Relaxed crystal structures

LiBaP (P63/mmc), relaxed in r2SCANh:
{"group": "P6_3/mmc", "cell": {"a": 4.515, "c": 8.701}, "sites": [["Ba", "2a", 0, 0, 0], ["Li", "2d", "1/3", "2/3", 0.75], ["P", "2c", "1/3", "2/3", 0.25]]}

LiMgP (Pnma), relaxed in r2SCANh:
{"group": "Pnma", "cell": {"a": 8.5, "b": 4.231, "c": 6.006}, "sites": [["Mg", "4c", 0.3634, 0.25, 0.0092], ["Li", "4c", 0.3874, 0.25, 0.5093], ["P", "4c", 0.1237, 0.25, 0.2648]]}

LiCaP (Pnma), relaxed in r2SCANh:
{"group": "Pnma", "cell": {"a": 9.778, "b": 4.387, "c": 6.519}, "sites": [["Ca", "4c", 0.3487, 0.25, 0.0228], ["Li", "4c", 0.4369, 0.25, 0.5591], ["P", "4c", 0.1007, 0.25, 0.2468]]}

LiMgP (P-43m), relaxed in r2SCANh:
{"group": "P-43m", "cell": {"a": 6.019}, "sites": [["Mg", "1a", 0, 0, 0], ["Mg", "3d", 0.5, 0, 0], ["Li", "1b", 0.5, 0.5, 0.5], ["Li", "3c", 0, 0.5, 0.5], ["P", "4e", 0.2465, 0.2465, 0.2465]]}

LiMgP (P4/nmm), relaxed in r2SCANh:
{"group": "P4/nmm", "origin": 2, "cell": {"a": 4.273, "c": 6.012}, "sites": [["Mg", "2a", 0.75, 0.25, 0], ["Li", "2b", 0.75, 0.25, 0.5], ["P", "2c", 0.25, 0.25, 0.2424]]}

LiMgP (P42/mmc), relaxed in r2SCANh:
{"group": "P4_2/mmc", "cell": {"a": 4.199, "c": 6.059}, "sites": [["Mg", "2e", 0, 0, 0.25], ["Li", "2f", 0.5, 0.5, 0.25], ["P", "2c", 0, 0.5, 0]]}
